Relaxed structures: CdAl4P4Se

One point defect at a time was put into CdAl4P4Se: P-on-Al antisite (site 1 of 4); Al-on-P antisite (site 1 of 4); P vacancy (site 3 of 4). The perfect cell has 40 atoms. Its lattice was held, and the atoms relaxed.

A neutral P-on-Al antisite (site 1 of 4) in CdAl4P4Se (R3m), 40-atom cell, relaxed in r2SCAN:
{"group": "R3m", "cell": {"a": 7.845, "c": 49.153}, "sites": [["Al", "3a", 0, 0, 0.3997], ["Al", "3a", 0, 0, 0.5912], ["Al", "3a", 0, 0, 0.7967], ["Al", "9b", 0.0004, 0.5002, 0.7971], ["Al", "9b", 0.0012, 0.5006, 0.5897], ["Al", "9b", 0.1673, 0.3346, 0.7327], ["Al", "9b", 0.1679, 0.3358, 0.5275], ["Cd", "3a", 0, 0, 0.9988], ["Cd", "9b", 0.0013, 0.5006, 0.0001], ["P", "3a", 0, 0, 0.05], ["P", "3a", 0, 0, 0.1933], ["P", "3a", 0, 0, 0.2398], ["P", "3a", 0, 0, 0.4484], ["P", "3a", 0, 0, 0.8452], ["P", "9b", 0.0002, 0.5001, 0.0509], ["P", "9b", 0.0013, 0.5007, 0.2423], ["P", "9b", 0.1671, 0.3341, 0.7814], ["P", "9b", 0.1689, 0.3377, 0.1793], ["Se", "3a", 0, 0, 0.6399], ["Se", "9b", 0.1687, 0.3374, 0.972]]}

A neutral P-on-Al antisite (site 1 of 4) in CdAl4P4Se (R3m), 40-atom cell, relaxed in PBEsol:
{"group": "R3m", "cell": {"a": 7.831, "c": 48.936}, "sites": [["Al", "3a", 0, 0, 0.3996], ["Al", "3a", 0, 0, 0.5915], ["Al", "3a", 0, 0, 0.7966], ["Al", "9b", 0.0006, 0.5003, 0.5897], ["Al", "9b", 0.0009, 0.5004, 0.7971], ["Al", "9b", 0.1675, 0.335, 0.7324], ["Al", "9b", 0.168, 0.3361, 0.5276], ["Cd", "3a", 0, 0, 0.9984], ["Cd", "9b", 0.0016, 0.5008, 0.0001], ["P", "3a", 0, 0, 0.0494], ["P", "3a", 0, 0, 0.1931], ["P", "3a", 0, 0, 0.2396], ["P", "3a", 0, 0, 0.4486], ["P", "3a", 0, 0, 0.8452], ["P", "9b", 0.0004, 0.5002, 0.0507], ["P", "9b", 0.0016, 0.5008, 0.2425], ["P", "9b", 0.1672, 0.3343, 0.7813], ["P", "9b", 0.1675, 0.335, 0.1796], ["Se", "3a", 0, 0, 0.6405], ["Se", "9b", 0.1691, 0.3382, 0.9723]]}

A neutral P-on-Al antisite (site 1 of 4) in CdAl4P4Se (R3m), 40-atom cell, relaxed in r2SCAN+D3(BJ)-ATM:
{"group": "R3m", "cell": {"a": 7.817, "c": 48.997}, "sites": [["Al", "3a", 0, 0, 0.3997], ["Al", "3a", 0, 0, 0.5912], ["Al", "3a", 0, 0, 0.7967], ["Al", "9b", 0.0004, 0.5002, 0.7971], ["Al", "9b", 0.001, 0.5005, 0.5897], ["Al", "9b", 0.1674, 0.3347, 0.7327], ["Al", "9b", 0.1679, 0.3359, 0.5275], ["Cd", "3a", 0, 0, 0.9988], ["Cd", "9b", 0.0014, 0.5007, 0.0002], ["P", "3a", 0, 0, 0.0499], ["P", "3a", 0, 0, 0.1932], ["P", "3a", 0, 0, 0.2397], ["P", "3a", 0, 0, 0.4485], ["P", "3a", 0, 0, 0.8452], ["P", "9b", 0.0003, 0.5001, 0.0509], ["P", "9b", 0.0014, 0.5007, 0.2423], ["P", "9b", 0.1671, 0.3342, 0.7814], ["P", "9b", 0.1686, 0.3372, 0.1794], ["Se", "3a", 0, 0, 0.6399], ["Se", "9b", 0.1688, 0.3376, 0.9719]]}

A neutral Al-on-P antisite (site 1 of 4) in CdAl4P4Se (R3m), 40-atom cell, spin-polarized, relaxed in r2SCAN:
{"group": "R3m", "cell": {"a": 7.845, "c": 49.153}, "sites": [["Al", "3a", 0, 0, 0.0464], ["Al", "3a", 0, 0, 0.1928], ["Al", "3a", 0, 0, 0.3997], ["Al", "3a", 0, 0, 0.5912], ["Al", "3a", 0, 0, 0.7992], ["Al", "9b", 0.0021, 0.501, 0.1943], ["Al", "9b", 0.0172, 0.5086, 0.4016], ["Al", "9b", 0.1675, 0.3351, 0.1302], ["Al", "9b", 0.1684, 0.3367, 0.9232], ["Cd", "3a", 0, 0, 0.9956], ["Cd", "9b", 0.0011, 0.5006, 0.9995], ["P", "3a", 0, 0, 0.2406], ["P", "3a", 0, 0, 0.4478], ["P", "3a", 0, 0, 0.847], ["P", "9b", 0.0016, 0.5008, 0.2424], ["P", "9b", 0.0022, 0.5011, 0.0504], ["P", "9b", 0.0043, 0.5022, 0.4494], ["P", "9b", 0.1674, 0.3348, 0.1783], ["Se", "3a", 0, 0, 0.64], ["Se", "9b", 0.1709, 0.3419, 0.9713]]}

A neutral Al-on-P antisite (site 1 of 4) in CdAl4P4Se (R3m), 40-atom cell, spin-polarized, relaxed in PBEsol:
{"group": "R3m", "cell": {"a": 7.831, "c": 48.936}, "sites": [["Al", "3a", 0, 0, 0.046], ["Al", "3a", 0, 0, 0.1927], ["Al", "3a", 0, 0, 0.3994], ["Al", "3a", 0, 0, 0.5914], ["Al", "3a", 0, 0, 0.7992], ["Al", "9b", 0.0023, 0.5012, 0.1944], ["Al", "9b", 0.0164, 0.5082, 0.4014], ["Al", "9b", 0.1676, 0.3351, 0.1301], ["Al", "9b", 0.1686, 0.3371, 0.9233], ["Cd", "3a", 0, 0, 0.9949], ["Cd", "9b", 0.0004, 0.5002, 0.9996], ["P", "3a", 0, 0, 0.2406], ["P", "3a", 0, 0, 0.4476], ["P", "3a", 0, 0, 0.8472], ["P", "9b", 0.0016, 0.5008, 0.2427], ["P", "9b", 0.0021, 0.501, 0.0501], ["P", "9b", 0.0045, 0.5023, 0.4494], ["P", "9b", 0.1676, 0.3351, 0.1783], ["Se", "3a", 0, 0, 0.6404], ["Se", "9b", 0.1716, 0.3432, 0.9717]]}

A neutral Al-on-P antisite (site 1 of 4) in CdAl4P4Se (R3m), 40-atom cell, spin-polarized, relaxed in r2SCAN+D3(BJ)-ATM:
{"group": "R3m", "cell": {"a": 7.817, "c": 48.997}, "sites": [["Al", "3a", 0, 0, 0.0463], ["Al", "3a", 0, 0, 0.1928], ["Al", "3a", 0, 0, 0.3997], ["Al", "3a", 0, 0, 0.5912], ["Al", "3a", 0, 0, 0.7992], ["Al", "9b", 0.0022, 0.5011, 0.1943], ["Al", "9b", 0.0169, 0.5085, 0.4017], ["Al", "9b", 0.1675, 0.3351, 0.1302], ["Al", "9b", 0.1684, 0.3368, 0.9231], ["Cd", "3a", 0, 0, 0.9955], ["Cd", "9b", 0.0011, 0.5006, 0.9996], ["P", "3a", 0, 0, 0.2406], ["P", "3a", 0, 0, 0.4478], ["P", "3a", 0, 0, 0.847], ["P", "9b", 0.0016, 0.5008, 0.2424], ["P", "9b", 0.0022, 0.5011, 0.0504], ["P", "9b", 0.0043, 0.5022, 0.4495], ["P", "9b", 0.1675, 0.3349, 0.1783], ["Se", "3a", 0, 0, 0.64], ["Se", "9b", 0.171, 0.3421, 0.9712]]}

A neutral P vacancy (site 3 of 4) in CdAl4P4Se (R3m), 40-atom cell, spin-polarized, relaxed in r2SCAN:
{"group": "R3m", "cell": {"a": 7.845, "c": 49.153}, "sites": [["Al", "3a", 0, 0, 0.1917], ["Al", "3a", 0, 0, 0.406], ["Al", "3a", 0, 0, 0.5919], ["Al", "3a", 0, 0, 0.7964], ["Al", "9b", 0.0007, 0.5004, 0.3991], ["Al", "9b", 0.0013, 0.5007, 0.1935], ["Al", "9b", 0.1673, 0.3346, 0.9239], ["Al", "9b", 0.1691, 0.3382, 0.1279], ["Cd", "3a", 0, 0, 0.9996], ["Cd", "9b", 0.0059, 0.5029, 0.0013], ["P", "3a", 0, 0, 0.0504], ["P", "3a", 0, 0, 0.2409], ["P", "3a", 0, 0, 0.845], ["P", "9b", 0.0012, 0.5006, 0.4474], ["P", "9b", 0.0016, 0.5008, 0.2422], ["P", "9b", 0.0073, 0.5036, 0.0524], ["P", "9b", 0.1687, 0.3374, 0.1768], ["Se", "3a", 0, 0, 0.6412], ["Se", "9b", 0.1677, 0.3354, 0.9728]]}

A neutral P vacancy (site 3 of 4) in CdAl4P4Se (R3m), 40-atom cell, spin-polarized, relaxed in PBEsol:
{"group": "R3m", "cell": {"a": 7.831, "c": 48.936}, "sites": [["Al", "3a", 0, 0, 0.1914], ["Al", "3a", 0, 0, 0.4065], ["Al", "3a", 0, 0, 0.5924], ["Al", "3a", 0, 0, 0.7963], ["Al", "9b", 0.0008, 0.5004, 0.3989], ["Al", "9b", 0.0016, 0.5008, 0.1935], ["Al", "9b", 0.1675, 0.335, 0.924], ["Al", "9b", 0.1709, 0.3418, 0.1275], ["Cd", "3a", 0, 0, 0.9994], ["Cd", "9b", 0.0068, 0.5034, 0.0014], ["P", "3a", 0, 0, 0.0502], ["P", "3a", 0, 0, 0.2408], ["P", "3a", 0, 0, 0.845], ["P", "9b", 0.0006, 0.5003, 0.4473], ["P", "9b", 0.002, 0.501, 0.2424], ["P", "9b", 0.0086, 0.5043, 0.0523], ["P", "9b", 0.169, 0.338, 0.1765], ["Se", "3a", 0, 0, 0.642], ["Se", "9b", 0.1678, 0.3357, 0.9732]]}

A neutral P vacancy (site 3 of 4) in CdAl4P4Se (R3m), 40-atom cell, spin-polarized, relaxed in r2SCAN+D3(BJ)-ATM:
{"group": "R3m", "cell": {"a": 7.817, "c": 48.997}, "sites": [["Al", "3a", 0, 0, 0.092], ["Al", "3a", 0, 0, 0.2964], ["Al", "3a", 0, 0, 0.6915], ["Al", "3a", 0, 0, 0.9066], ["Al", "9b", 0.0009, 0.5004, 0.8991], ["Al", "9b", 0.0014, 0.5007, 0.6934], ["Al", "9b", 0.1674, 0.3347, 0.4238], ["Al", "9b", 0.1698, 0.3397, 0.6277], ["Cd", "3a", 0, 0, 0.4995], ["Cd", "9b", 0.0065, 0.5032, 0.5014], ["P", "3a", 0, 0, 0.345], ["P", "3a", 0, 0, 0.5504], ["P", "3a", 0, 0, 0.7408], ["P", "9b", 0.0011, 0.5006, 0.9474], ["P", "9b", 0.0018, 0.5009, 0.7422], ["P", "9b", 0.0081, 0.504, 0.5525], ["P", "9b", 0.1689, 0.3378, 0.6766], ["Se", "3a", 0, 0, 0.1414], ["Se", "9b", 0.1678, 0.3356, 0.4727]]}
